Relaxed point defects in Cd3In3As2PSe3 (Pmm2)

Each is one defect in a periodic cell, named by the atoms that it adds and removes. Nearby atoms may have rearranged, and its site needn't be the most stable one. Unless it was free, the lattice is the bulk crystal's, which may come from another functional.

In in place of one Se atom (As8Cd12In13P4Se11, charge +2, atomic moments summing to 0.5 μB), relaxed in r2SCAN:
48
Lattice="-8.5795 0 6.0769 8.5795 0 6.0769 0 12.9679 0" pbc="T T T"
Se 2.155 8.735 1.54
Se -2.036 4.292 1.647
Se -2.144 8.713 1.582
In 1.003 4.399 2.264
In 2.157 1.809 2.978
In -2.145 1.918 3.028
In 2.161 10.941 3.026
In -2.146 10.967 3.01
Cd -2.171 6.595 3.14
Cd 2.123 6.865 3.325
As -4.31 2.065 4.502
As 0.01 2.127 4.516
As 4.281 2.121 4.477
As -4.295 10.814 4.468
As 0.003 10.834 4.488
As 4.296 10.826 4.508
Se -4.325 6.512 4.667
Se 4.31 6.485 4.688
Se -0.077 6.483 4.767
Cd -3.854 4.226 5.771
Cd 4.282 4.204 6.034
In -4.281 12.896 6.032
In 4.282 12.951 6.025
Cd 0.03 4.187 6.141
Cd -4.255 8.776 6.058
Cd -0.006 8.807 6.107
Cd 4.293 8.764 6.082
Cd 8.559 8.788 6.082
In 0.011 12.925 6.055
P -6.434 12.863 7.441
P -2.152 12.927 7.454
P 6.428 12.949 7.465
P 2.155 12.966 7.472
Se -2.131 4.274 7.73
Se 2.196 4.284 7.68
Se -2.155 8.713 7.66
Se 2.148 8.693 7.658
In -2.175 1.928 9.045
In 2.158 2.007 9.038
In -2.154 10.96 9.09
In 2.145 10.962 9.068
Cd 2.144 6.501 9.158
Cd -2.171 6.556 9.163
As 0.002 1.999 10.52
As 0 10.815 10.55
Se -0.004 6.563 10.697
Cd -0.464 4.222 11.619
In -0.016 12.889 12.129

In in place of one Se atom (As8Cd12In13P4Se11, charge -2, atomic moments summing to 0.5 μB), relaxed in r2SCAN:
48
Lattice="-8.5795 0 6.0769 8.5795 0 6.0769 0 12.9679 0" pbc="T T T"
Se -1.959 4.233 1.516
In 2.131 4.546 1.528
Se -2.056 8.708 1.598
Se 2.152 8.661 1.652
In 2.135 2.195 2.913
In 2.147 10.965 2.943
In -2.052 1.991 2.981
Cd -1.986 6.429 3.028
In -2.109 10.955 3.045
Cd 2.182 6.445 3.356
As -4.257 2.061 4.39
As 4.243 2.081 4.548
Se -4.208 6.56 4.46
As -4.299 10.815 4.491
As 0.033 10.83 4.521
As 4.263 10.829 4.519
As 0.027 2.094 4.555
Se -0.057 6.509 4.831
Se 4.383 6.5 4.859
Cd -4.462 4.252 5.765
Cd -4.371 8.703 6.035
In -4.341 12.958 6.023
Cd -0.094 4.179 6.116
Cd 4.396 4.154 6.121
Cd -8.499 8.711 6.051
Cd -0.06 8.787 6.122
Cd 4.356 8.79 6.123
In 4.326 12.947 6.061
In -0.035 12.954 6.055
P -6.445 0.023 7.507
P -2.2 12.919 7.477
P 2.143 12.923 7.456
P 6.484 12.924 7.488
Se -2.324 4.242 7.592
Se 2.147 4.245 7.637
Se 2.146 8.704 7.638
Se -2.238 8.709 7.661
In -2.258 1.984 9.046
In 2.131 1.963 9.039
Cd -2.304 6.443 9.099
Cd 2.144 6.464 9.13
In -2.174 10.954 9.116
In 2.142 10.952 9.071
As -0.061 2.066 10.458
Se -0.083 6.581 10.53
As 0.007 10.818 10.574
Cd 0.202 4.261 11.816
In 0.034 0.003 12.098

In in place of one P atom (As8Cd12In13P3Se12, charge -2), loosely relaxed in r2SCAN:
48
Lattice="-8.5795 0 6.0769 8.5795 0 6.0769 0 12.9679 0" pbc="T T T"
Se -2.038 4.328 1.571
Se 2.148 4.353 1.573
Se -2.031 8.622 1.571
Se 2.146 8.616 1.571
In -2.063 2.016 2.948
In -2.05 10.94 2.934
In 2.135 2.059 3.056
Cd 2.149 6.485 3.108
In 2.159 10.91 3.057
Cd -2.087 6.474 3.151
As -4.221 2.158 4.383
As -4.209 10.798 4.371
As -0.019 2.187 4.579
As 4.304 2.179 4.565
Se -4.291 6.482 4.604
As -0.01 10.785 4.567
As 4.314 10.778 4.579
Se 0.031 6.485 4.711
Se 4.264 6.481 4.712
In -4.196 12.955 5.897
In 4.286 -0.001 6.037
Cd -4.351 4.2 5.985
Cd -4.348 8.765 5.989
In 0.013 12.966 6.036
Cd -0.068 4.243 6.13
Cd 4.363 4.23 6.12
Cd -0.068 8.734 6.124
Cd 4.364 8.723 6.132
In -6.427 0 7.396
P -2.121 0.001 7.442
P 6.419 12.966 7.444
P 2.149 12.967 7.472
Se -2.254 4.344 7.648
Se 2.15 4.285 7.639
Se 2.145 8.68 7.641
Se -2.248 8.638 7.651
In -2.231 2.026 9.011
In -2.219 10.952 9.026
In 2.146 1.999 9.073
Cd 2.148 6.482 9.139
In 2.151 10.966 9.073
Cd -2.196 6.491 9.229
As -0.073 2.166 10.451
As -0.06 10.812 10.464
Se 0.007 6.483 10.68
In -0.081 0.013 11.98
Cd 0.064 4.2 12.066
Cd 0.067 8.766 12.059

In in place of one P atom (As8Cd12In13P3Se12, charge -1, atomic moments summing to 0.6 μB), loosely relaxed in r2SCAN:
48
Lattice="-8.5795 0 6.0769 8.5795 0 6.0769 0 12.9679 0" pbc="T T T"
Se 2.141 4.442 1.532
Se 2.151 8.528 1.531
Se -2.081 4.299 1.581
Se -2.072 8.648 1.569
In -2.116 2.009 2.979
In 2.147 2.2 2.953
In 2.175 10.768 2.955
In -2.093 10.939 2.954
Cd -2.092 6.475 3.121
Cd 2.147 6.485 3.192
As -4.231 10.815 4.441
As -4.258 2.13 4.463
As 0.005 2.171 4.51
As 4.283 2.176 4.51
As 0.02 10.8 4.497
As 4.3 10.792 4.52
Se -4.284 6.478 4.585
Se 0.004 6.488 4.719
Se 4.294 6.48 4.715
In 4.229 0.003 5.989
In 8.397 0.015 5.996
Cd -4.318 4.228 5.993
Cd -4.306 8.732 5.993
In -4.094 12.944 5.993
In 0.063 12.966 5.988
Cd -0.04 4.218 6.099
Cd 4.337 4.215 6.106
Cd 4.337 8.742 6.105
Cd -0.037 8.761 6.098
In -6.436 0.002 7.409
P -2.027 0.001 7.47
P 2.145 -0.001 7.48
P 6.32 12.965 7.466
Se -2.212 4.32 7.641
Se -2.203 8.665 7.647
Se 2.145 4.259 7.655
Se 2.147 8.707 7.655
In -2.191 2.033 9.033
In 2.138 1.986 9.096
Cd 2.144 6.482 9.132
In -2.168 10.949 9.052
In 2.154 10.979 9.095
Cd -2.188 6.492 9.193
As -0.056 2.146 10.518
As -0.031 10.835 10.533
Se -0.004 6.485 10.668
Cd 0.018 4.227 12.071
Cd 0.032 8.742 12.067

In in place of one As atom (As7Cd12In13P4Se12, charge -2), loosely relaxed in r2SCAN:
48
Lattice="-8.5795 0 6.0769 8.5795 0 6.0769 0 12.9679 0" pbc="T T T"
Se -2.145 8.668 1.548
Se 2.153 8.659 1.546
In -2.075 2.016 2.9
In 2.081 1.966 2.908
In -2.108 10.967 2.954
In 2.122 10.955 2.952
Cd -2.099 6.44 3.057
Cd 2.102 6.43 3.053
As -4.253 2.089 4.426
As 4.261 2.093 4.426
As -4.222 10.787 4.492
As 4.239 10.8 4.489
As 0.005 10.854 4.485
In 0.004 2.363 4.577
Se 0.003 6.552 4.645
Se -4.201 6.489 4.668
Se 4.197 6.509 4.668
In 0.017 0.073 6.017
Cd -4.21 4.165 5.978
Cd 4.193 4.181 5.962
Cd 0.007 8.782 6.015
In -4.221 12.953 5.985
In 4.242 12.962 5.995
Cd -4.236 8.728 6.079
Cd 4.245 8.749 6.083
Cd -0.02 4.38 6.253
P -6.381 12.912 7.38
P 6.397 12.931 7.396
Se -6.367 4.312 7.534
Se 6.356 4.332 7.515
P -2.138 12.916 7.509
P 2.155 12.907 7.52
Se -2.112 8.67 7.691
Se 2.12 8.667 7.693
Se -2.226 4.328 7.783
Se 2.208 4.316 7.765
In -2.145 1.97 9.099
In 2.151 1.968 9.101
In -2.178 10.949 9.106
In 2.191 10.94 9.116
Cd -2.205 6.51 9.274
Cd 2.211 6.493 9.259
As 0.003 2.118 10.574
As 0.003 10.815 10.555
Se 0.006 6.484 10.721
Cd 0.004 4.214 12.127
Cd 0.004 8.737 12.108
In 0.002 12.944 12.093

In in place of one As atom (As7Cd12In13P4Se12, charge -1, atomic moments summing to 0.5 μB), loosely relaxed in r2SCAN:
48
Lattice="-8.5795 0 6.0769 8.5795 0 6.0769 0 12.9679 0" pbc="T T T"
Se -2.135 8.679 1.571
Se 2.131 8.701 1.571
In -2.125 2.004 2.884
In 2.153 2.086 2.877
In -2.126 10.983 2.963
In 2.123 11.006 2.967
Cd -2.115 6.449 3.062
Cd 2.12 6.475 3.061
As -4.261 2.089 4.438
As 4.279 2.109 4.44
In 0.012 2.227 4.529
As -4.24 10.79 4.499
As 4.236 10.787 4.495
As -0.004 10.923 4.503
Se -4.229 6.506 4.644
Se 4.237 6.505 4.639
Se 0.005 6.459 4.654
Cd -4.225 4.19 5.943
Cd 4.247 4.203 5.959
Cd 0.001 8.773 5.973
In -4.257 12.951 5.99
In 4.244 12.954 5.976
Cd -4.27 8.731 6.088
Cd 4.27 8.731 6.086
In -0.02 0.049 6.19
Cd 0.038 4.338 6.314
P -6.403 0.005 7.408
P 6.391 12.933 7.387
Se 6.381 4.325 7.541
Se -6.365 4.37 7.514
P -2.195 12.897 7.549
P 2.178 12.905 7.533
Se -2.208 4.277 7.722
Se -2.112 8.658 7.655
Se 2.112 8.664 7.655
Se 2.246 4.289 7.752
In -2.14 1.96 9.111
In 2.154 1.955 9.115
In -2.178 10.903 9.119
In 2.183 10.914 9.11
Cd -2.179 6.488 9.215
Cd 2.182 6.508 9.231
As 0.005 2.12 10.57
As 0.005 10.812 10.56
Se -0.004 6.487 10.707
Cd -0.004 4.223 12.107
Cd 0 8.734 12.111
In 0 12.947 12.089

In in place of one Cd atom (As8Cd11In13P4Se12, charge +1), relaxed in r2SCAN:
48
Lattice="-8.5795 0 6.0769 8.5795 0 6.0769 0 12.9679 0" pbc="T T T"
Se -2.149 4.287 1.576
Se 2.148 4.287 1.574
Se -2.133 8.68 1.587
Se 2.132 8.679 1.591
In -2.184 2.019 2.981
In 2.185 2.021 2.98
In -2.154 10.956 3
In 2.158 10.957 3.001
Cd -2.168 6.481 3.096
Cd 2.17 6.479 3.098
As -4.305 2.141 4.495
As 0.001 2.108 4.487
As 4.306 2.139 4.494
As -4.295 10.828 4.498
As 0.001 10.829 4.485
As 4.296 10.826 4.5
Se -4.304 6.488 4.634
Se 4.307 6.484 4.633
Se 0 6.452 4.673
Cd -4.307 4.244 6.022
In -0.001 4.209 6.019
Cd 4.31 4.24 6.021
Cd 4.311 8.734 6.049
In -4.304 12.963 6.022
In 4.302 12.961 6.022
Cd -4.314 8.739 6.05
Cd -0.002 8.766 6.075
In 0 12.93 6.06
P -6.442 0.002 7.483
P 6.44 0.002 7.483
P -2.155 12.96 7.47
P 2.155 12.96 7.47
Se -2.104 4.286 7.615
Se 2.105 4.286 7.614
Se -2.157 8.686 7.64
Se 2.154 8.685 7.638
In -2.129 1.978 9.075
In 2.13 1.98 9.075
In -2.146 10.953 9.075
In 2.148 10.952 9.074
Cd -2.118 6.52 9.183
Cd 2.124 6.518 9.181
As 0.001 2.136 10.576
As 0.001 10.83 10.566
Se 0.003 6.482 10.732
Cd -0.001 4.228 12.121
Cd 0.002 8.747 12.125
In -0.001 12.96 12.1

In in place of one Cd atom (As8Cd11In13P4Se12, charge -1), relaxed in r2SCAN:
48
Lattice="-8.5795 0 6.0769 8.5795 0 6.0769 0 12.9679 0" pbc="T T T"
Se -2.105 4.283 1.609
Se -2.109 8.7 1.618
In -2.1 1.994 2.981
In 2.152 1.977 2.976
In 2.153 6.487 3.014
In -2.096 10.99 2.985
In 2.143 10.992 2.975
Cd -2.128 6.488 3.145
As -4.258 2.125 4.449
As -4.261 10.852 4.441
As 0.022 2.132 4.507
As 4.276 2.127 4.515
As 0.021 10.839 4.516
As 4.275 10.837 4.505
Se -4.309 6.489 4.644
Se -0.097 6.487 4.8
Se 4.391 6.482 4.805
In -4.306 0.002 5.994
In 0.002 0.005 6.034
Cd -4.259 4.208 6.004
Cd -4.264 8.774 6.001
In 4.291 12.963 6.034
Cd -0.032 4.207 6.086
Cd 4.335 4.204 6.089
Cd -0.036 8.762 6.091
Cd 4.333 8.764 6.088
P 6.465 0.006 7.444
P -2.171 12.964 7.445
P -6.431 0.001 7.462
P 2.146 0 7.481
Se -6.432 4.072 7.501
Se -6.437 8.9 7.497
Se -2.176 4.269 7.689
Se 2.149 4.275 7.651
Se -2.182 8.682 7.683
Se 2.147 8.695 7.652
In -2.187 1.981 9.06
In 2.151 2.013 9.068
In -2.184 10.973 9.054
In 2.143 10.957 9.07
Cd -2.159 6.477 9.221
Cd 2.148 6.485 9.163
As -0.024 2.117 10.518
As -0.028 10.843 10.526
Se 0.021 6.479 10.717
In 0.022 -0.001 12.071
Cd -0.023 4.196 12.078
Cd -0.029 8.759 12.08

Se in place of one As atom (As15Cd24In24P8Se25, charge +1), relaxed in r2SCAN:
96
Lattice="-8.5795 0 -12.1539 -8.5795 0 12.1539 -8.5795 12.9679 0" pbc="T T T"
Se -10.707 4.281 -10.56
Se -15.014 8.681 -10.575
In -10.834 2.005 -9.217
In -14.996 10.945 -9.155
Cd -15.02 6.481 -9.041
Cd -10.741 6.497 -9.035
Se -8.58 2.106 -7.684
As -17.159 10.828 -7.675
As -12.861 10.817 -7.657
As -12.886 2.136 -7.63
Se -12.877 6.485 -7.5
Cd -12.885 4.246 -6.094
Cd -17.159 8.736 -6.096
Cd -12.868 8.734 -6.092
In -17.158 12.866 -6.056
Cd -8.579 4.287 -6.047
P -10.737 0.004 -4.673
P -6.422 0.004 -4.672
Se -15.018 4.285 -4.492
Se -10.73 4.264 -4.503
Se -6.428 4.263 -4.502
Se -19.303 8.684 -4.496
Se -15.015 8.684 -4.496
Se -10.723 8.672 -4.496
In -15.013 2.005 -3.087
In -10.725 2.004 -3.058
In -6.435 2.003 -3.057
In -19.305 10.948 -3.072
In -15.013 10.947 -3.071
In -10.721 10.95 -3.081
Cd -19.302 6.485 -2.96
Cd -15.016 6.485 -2.96
Cd -10.724 6.478 -2.961
Cd -6.435 6.478 -2.961
As -17.16 2.131 -1.59
As -12.878 2.137 -1.577
As -8.58 2.135 -1.571
As -4.281 2.137 -1.577
As -21.455 10.823 -1.581
As -17.16 10.829 -1.58
As -12.864 10.824 -1.581
As -8.58 10.82 -1.578
Se -17.159 6.481 -1.419
Se -12.87 6.475 -1.425
Se -8.579 6.474 -1.427
In -21.439 12.962 -0.06
In -17.159 12.961 -0.051
In -12.878 12.962 -0.06
Cd -17.16 4.219 -0.045
Cd -12.87 4.227 -0.021
Cd -8.58 4.228 -0.018
Cd -4.289 4.227 -0.02
Cd -21.449 8.731 -0.026
Cd -17.159 8.737 -0.025
Cd -12.869 8.732 -0.026
Cd -8.579 8.729 -0.024
P -23.6 12.953 1.395
P -19.305 12.962 1.403
P -15.014 12.963 1.403
P -10.717 12.952 1.395
Se -15.031 4.282 1.592
Se -10.728 4.282 1.582
Se -6.431 4.282 1.582
Se -19.303 8.678 1.576
Se -15.014 8.678 1.575
Se -10.724 8.681 1.579
In -14.906 2.006 2.936
In -10.714 2.008 2.988
In -6.446 2.009 2.989
In -19.297 10.95 2.995
In -10.742 10.944 2.999
In -15.022 10.951 2.994
Cd -14.997 6.498 3.119
Cd -10.718 6.481 3.112
As -12.854 2.137 4.523
As -8.58 2.135 4.503
As -17.159 10.815 4.498
As -12.879 10.816 4.495
Se -17.159 6.461 4.637
Se -12.861 6.485 4.653
Se -8.58 6.487 4.654
In -21.437 12.945 6.024
In -12.882 12.943 6.023
In -17.159 12.958 6.02
Cd -12.853 4.246 6.06
Cd -8.579 4.232 6.054
Cd -17.159 8.728 6.059
Cd -12.87 8.734 6.062
P -19.301 12.961 7.477
P -15.017 12.959 7.477
Se -10.72 4.285 7.662
Se -15.015 8.672 7.659
In -10.726 2.006 9.067
In -15.018 10.949 9.074
Se -12.869 6.474 10.729
In -17.159 12.965 12.081

Se in place of one P atom (As16Cd24In24P7Se25, charge +1), relaxed in r2SCAN:
96
Lattice="-8.5795 0 -12.1539 -8.5795 0 12.1539 -8.5795 12.9679 0" pbc="T T T"
Se -10.732 4.29 -10.579
Se -15.014 8.665 -10.591
In -10.747 2.023 -9.172
Cd -15.014 6.46 -9.04
Cd -10.724 6.484 -9.038
In -15.015 10.812 -9.046
As -12.874 2.142 -7.658
As -8.619 2.137 -7.646
As -17.199 10.832 -7.646
As -12.83 10.832 -7.647
Se -12.87 6.484 -7.507
In -8.578 0 -6.117
Cd -12.873 4.232 -6.103
Cd -8.584 4.243 -6.095
Cd -17.164 8.725 -6.095
Cd -12.864 8.726 -6.096
P -10.729 0.001 -4.679
P -6.434 0 -4.682
Se -15.013 4.285 -4.496
Se -10.729 4.291 -4.501
Se -6.434 4.283 -4.506
Se -19.308 8.677 -4.501
Se -15.013 8.686 -4.506
Se -10.719 8.676 -4.502
In -15.014 2.005 -3.102
In -10.711 2.019 -3.096
In -6.434 2.013 -3.089
In -19.291 10.95 -3.096
In -10.738 10.948 -3.098
In -15.014 10.955 -3.088
Cd -19.303 6.484 -2.961
Cd -15.014 6.488 -2.969
Cd -10.724 6.484 -2.961
Cd -6.434 6.48 -2.969
As -8.577 2.142 -1.591
As -4.292 2.143 -1.591
As -17.158 2.165 -1.599
As -12.87 2.165 -1.599
As -21.449 10.805 -1.598
As -17.157 10.826 -1.59
As -12.872 10.826 -1.59
As -8.579 10.803 -1.599
Se -17.155 6.486 -1.43
Se -12.872 6.486 -1.431
Se -8.576 6.482 -1.431
In -12.723 0.002 -0.158
In -0.144 0 -0.16
In -8.554 0.001 -0.076
In -4.313 0.001 -0.077
Cd -17.176 4.243 -0.024
Cd -12.85 4.244 -0.024
Cd -8.574 4.228 -0.033
Cd -4.294 4.229 -0.033
Cd -21.43 8.725 -0.024
Cd -17.153 8.74 -0.033
Cd -12.874 8.74 -0.033
Cd -8.597 8.724 -0.024
Se -15.014 0 1.407
P -10.69 0.001 1.401
P -6.433 0.001 1.4
P -2.177 0 1.401
Se -15.013 4.304 1.563
Se -10.715 4.291 1.575
Se -6.434 4.279 1.571
Se -19.294 8.678 1.575
Se -15.013 8.689 1.571
Se -10.732 8.678 1.575
In -10.7 2.024 2.982
In -6.433 2.012 2.992
In -19.28 10.944 2.982
In -10.748 10.945 2.982
In -15.013 10.958 2.991
In -15.014 2.156 3.109
Cd -15.013 6.508 3.114
Cd -10.724 6.485 3.116
As -12.829 2.136 4.507
As -8.573 2.142 4.496
As -17.153 10.826 4.495
As -12.875 10.826 4.495
Se -17.157 6.484 4.647
Se -12.87 6.485 4.648
Se -8.578 6.484 4.647
In -12.869 0 6.036
In -8.582 0 6.012
In -4.286 0 6.012
Cd -12.863 4.243 6.059
Cd -8.575 4.232 6.051
Cd -17.155 8.737 6.051
Cd -12.872 8.736 6.051
P -10.718 0 7.474
P -6.434 0 7.462
Se -10.719 4.292 7.652
Se -15.013 8.683 7.658
In -10.737 2.02 9.056
In -15.014 10.963 9.053
Se -12.872 6.483 10.723

One Cd vacancy (As16Cd23In24P8Se24, charge -2), relaxed in r2SCAN:
95
Lattice="-8.5795 0 -12.1539 -8.5795 0 12.1539 -8.5795 12.9679 0" pbc="T T T"
Se -10.712 4.297 -10.558
Se -15.015 8.687 -10.561
In -10.701 2.024 -9.143
In -15.013 10.973 -9.14
Cd -15.014 6.483 -9.019
As -12.863 2.132 -7.646
As -8.562 2.161 -7.641
As -17.165 10.835 -7.647
As -12.863 10.836 -7.646
Se -12.848 6.484 -7.508
Cd -8.581 4.368 -6.19
In -8.578 0.021 -6.13
Cd -12.862 4.232 -6.094
Cd -17.167 8.735 -6.095
Cd -12.863 8.737 -6.094
P -10.725 0 -4.666
P -15.014 12.966 -4.662
Se -15.014 4.287 -4.486
Se -10.705 4.291 -4.502
Se -6.434 4.285 -4.519
Se -19.324 8.677 -4.501
Se -15.015 8.679 -4.486
Se -10.706 8.677 -4.5
In -15.016 2.006 -3.055
In -10.728 2.021 -3.072
In -6.435 2.036 -3.09
In -19.301 10.948 -3.072
In -10.729 10.947 -3.072
In -15.016 10.961 -3.055
Cd -6.434 6.484 -2.995
Cd -19.284 6.483 -2.948
Cd -15.014 6.483 -2.925
Cd -10.745 6.483 -2.948
As -8.577 2.139 -1.573
As -4.294 2.139 -1.573
As -17.164 2.162 -1.557
As -12.867 2.162 -1.559
As -21.453 10.828 -1.573
As -17.164 10.806 -1.557
As -12.867 10.805 -1.558
As -8.578 10.827 -1.573
Se -17.159 6.484 -1.388
Se -12.87 6.483 -1.387
Se -8.574 6.483 -1.423
In -12.871 0.006 -0.047
Cd -8.601 4.229 -0.003
Cd -4.269 4.229 -0.003
Cd -21.429 8.737 -0.003
Cd -8.601 8.737 -0.002
In -17.157 12.963 -0.046
In -12.87 12.962 -0.046
Cd -17.048 4.228 0.075
Cd -12.983 4.227 0.075
Cd -17.047 8.74 0.074
Cd -12.981 8.739 0.075
P -15.014 0.004 1.409
P -10.725 -0.001 1.415
P -2.144 0.001 1.417
P -15.014 12.963 1.41
Se -10.737 4.295 1.596
Se -6.435 4.28 1.592
Se -19.292 8.67 1.596
Se -10.737 8.671 1.597
Se -15.015 4.393 1.725
Se -15.015 8.574 1.724
In -15.015 2.086 2.944
In -15.015 10.88 2.944
In -10.748 2.021 3.011
In -6.433 1.995 3.014
In -19.281 10.944 3.01
In -10.747 10.945 3.011
Cd -19.163 6.484 3.22
Cd -10.866 6.482 3.219
As -8.586 2.131 4.507
As -12.887 2.162 4.512
Se -16.91 6.484 4.486
Se -13.118 6.485 4.486
As -17.142 10.806 4.513
As -12.888 10.806 4.512
Se -8.602 6.483 4.645
In -12.871 0.023 6.023
Cd -12.866 4.369 5.964
Cd -17.165 8.599 5.964
Cd -12.867 8.6 5.965
In -17.156 12.946 6.024
In -12.873 12.945 6.023
Cd -8.586 4.231 6.06
P -10.725 0 7.488
P -6.435 0 7.493
Se -15.015 8.683 7.635
Se -10.744 4.29 7.653
In -10.722 2.02 9.082
In -15.015 10.93 9.065
Se -12.875 6.483 10.73
In -8.578 0.005 12.107

P in place of one Se atom (As16Cd24In24P9Se23, charge -1), relaxed in r2SCAN:
96
Lattice="-8.5795 0 -12.1539 -8.5795 0 12.1539 -8.5795 12.9679 0" pbc="T T T"
Se -10.728 4.279 -10.594
Se -15.018 8.686 -10.575
In -10.706 2.022 -9.155
In -15.017 10.983 -9.17
Cd -15.022 6.48 -9.049
Cd -10.711 6.464 -9.041
As -12.867 2.132 -7.667
As -8.554 2.125 -7.671
As -17.159 10.826 -7.666
As -12.876 10.826 -7.665
Se -12.874 6.479 -7.51
In -8.58 0.003 -6.144
Cd -12.875 4.22 -6.107
Cd -8.588 4.221 -6.127
Cd -17.165 8.738 -6.11
Cd -12.872 8.738 -6.109
P -19.302 12.962 -4.685
P -15.017 12.959 -4.683
Se -15.018 4.282 -4.502
Se -10.724 4.28 -4.507
Se -6.438 4.28 -4.507
Se -19.309 8.684 -4.503
Se -15.019 8.683 -4.503
Se -10.727 8.685 -4.502
In -15.02 2.003 -3.065
In -10.74 2.003 -3.086
In -6.44 2.004 -3.089
In -19.307 10.958 -3.085
In -15.018 10.958 -3.079
In -10.728 10.959 -3.083
Cd -19.306 6.48 -2.971
Cd -15.019 6.483 -2.955
Cd -10.731 6.48 -2.971
Cd -6.439 6.478 -2.974
As -8.585 2.133 -1.593
As -4.294 2.132 -1.594
As -17.171 2.168 -1.579
As -12.867 2.167 -1.58
As -21.452 10.835 -1.585
As -17.165 10.825 -1.581
As -12.872 10.825 -1.58
As -8.584 10.835 -1.584
Se -17.176 6.467 -1.434
Se -12.862 6.466 -1.434
Se -8.58 6.483 -1.431
In -12.886 0.019 -0.067
In -8.588 -0.001 -0.056
In -4.287 0 -0.055
Cd -8.589 4.22 -0.027
Cd -4.288 4.22 -0.028
Cd -21.451 8.743 -0.028
Cd -17.14 8.721 -0.03
Cd -12.898 8.72 -0.029
Cd -8.586 8.743 -0.028
Cd -17.026 4.226 0.069
Cd -13.011 4.226 0.068
P -15.017 0.02 1.401
P -10.735 0.004 1.395
P -2.14 0.005 1.395
P -15.018 12.966 1.395
P -15.018 4.28 1.56
Se -10.729 4.277 1.56
Se -6.438 4.279 1.572
Se -19.302 8.679 1.576
Se -15.019 8.663 1.604
Se -10.735 8.678 1.576
In -15.018 2.151 2.89
In -10.747 2.02 3
In -6.436 2.005 2.996
Cd -15.021 6.309 3.024
In -15.02 10.944 2.984
In -19.31 10.96 2.99
In -10.728 10.96 2.989
Cd -10.753 6.462 3.112
As -12.901 2.125 4.482
As -8.586 2.132 4.487
As -17.163 10.835 4.492
As -12.875 10.833 4.491
Se -8.59 6.479 4.643
Se -17.148 6.493 4.652
Se -12.892 6.493 4.652
In -12.874 0.005 6.01
In -8.585 0.001 6.022
In -4.291 -0.001 6.021
Cd -12.867 4.222 6.026
Cd -8.583 4.221 6.047
Cd -17.162 8.736 6.043
Cd -12.875 8.734 6.042
P -6.438 -0.001 7.473
P -19.313 12.962 7.469
Se -10.732 4.28 7.647
Se -15.018 8.686 7.655
In -10.718 2.003 9.069
In -15.019 10.959 9.071
Se -12.877 6.483 10.723
In -8.567 0.02 12.087

As in place of one Se atom (As17Cd24In24P8Se23, charge -1), relaxed in r2SCAN:
96
Lattice="-8.5795 0 -12.1539 -8.5795 0 12.1539 -8.5795 12.9679 0" pbc="T T T"
Se -10.745 4.282 -10.589
Se -15.018 8.675 -10.579
In -10.706 2.021 -9.154
In -15.016 10.969 -9.173
Cd -15.022 6.478 -9.045
Cd -10.714 6.469 -9.041
As -12.865 2.134 -7.665
As -8.557 2.118 -7.665
As -17.158 10.823 -7.67
As -12.877 10.823 -7.668
Se -12.875 6.481 -7.507
Cd -12.873 4.222 -6.105
Cd -8.587 4.218 -6.127
Cd -17.163 8.74 -6.111
Cd -12.873 8.74 -6.109
In -17.16 12.964 -6.143
P -19.3 12.955 -4.688
P -15.016 12.957 -4.684
Se -15.017 4.284 -4.501
Se -10.722 4.278 -4.507
Se -6.437 4.28 -4.508
Se -19.305 8.695 -4.503
Se -15.018 8.687 -4.503
Se -10.73 8.696 -4.502
In -15.019 2.005 -3.068
In -10.733 1.996 -3.095
In -6.438 2.003 -3.092
In -19.306 10.961 -3.079
In -15.017 10.96 -3.078
In -10.728 10.962 -3.077
Cd -19.314 6.486 -2.984
Cd -15.018 6.485 -2.957
Cd -10.721 6.486 -2.984
Cd -6.438 6.481 -2.978
As -8.584 2.135 -1.597
As -4.293 2.134 -1.598
As -17.176 2.156 -1.59
As -12.86 2.155 -1.591
As -21.452 10.834 -1.584
As -17.163 10.83 -1.578
As -12.872 10.83 -1.577
As -8.582 10.835 -1.582
Se -17.184 6.485 -1.452
Se -12.851 6.485 -1.453
Se -8.578 6.483 -1.434
In -12.884 0.017 -0.064
In -8.586 0.004 -0.056
In -4.287 0.005 -0.056
Cd -17.088 4.233 0.024
Cd -12.947 4.233 0.022
Cd -8.58 4.221 -0.032
Cd -4.296 4.22 -0.032
Cd -21.45 8.742 -0.03
Cd -17.143 8.726 -0.028
Cd -12.894 8.725 -0.027
Cd -8.585 8.742 -0.029
P -15.016 0.004 1.4
P -10.733 0.006 1.395
P -6.437 0.011 1.394
P -2.14 0.007 1.395
As -15.017 4.314 1.546
Se -10.709 4.28 1.565
Se -6.438 4.282 1.574
Se -19.303 8.68 1.576
Se -15.019 8.688 1.6
Se -10.733 8.68 1.576
In -15.016 2.117 2.906
In -10.745 2.019 3.001
In -6.435 2.011 2.999
In -19.309 10.962 2.99
In -15.018 10.961 2.983
In -10.727 10.962 2.989
Cd -15.023 6.382 3.077
Cd -10.75 6.467 3.112
As -12.895 2.119 4.489
As -8.585 2.135 4.489
As -17.161 10.84 4.489
As -12.875 10.839 4.488
Se -8.589 6.481 4.646
Se -17.166 6.503 4.674
Se -12.875 6.503 4.673
In -8.583 0.003 6.022
In -4.29 0.002 6.021
Cd -12.868 4.219 6.025
Cd -8.583 4.223 6.049
Cd -12.87 8.75 6.05
In -21.451 12.966 6.012
Cd -17.165 8.752 6.051
P -6.437 0 7.472
P -19.312 12.955 7.467
Se -10.733 4.278 7.647
Se -15.017 8.691 7.655
In -10.721 1.996 9.06
In -15.018 10.962 9.073
Se -12.877 6.483 10.72
In -8.567 0.018 12.09
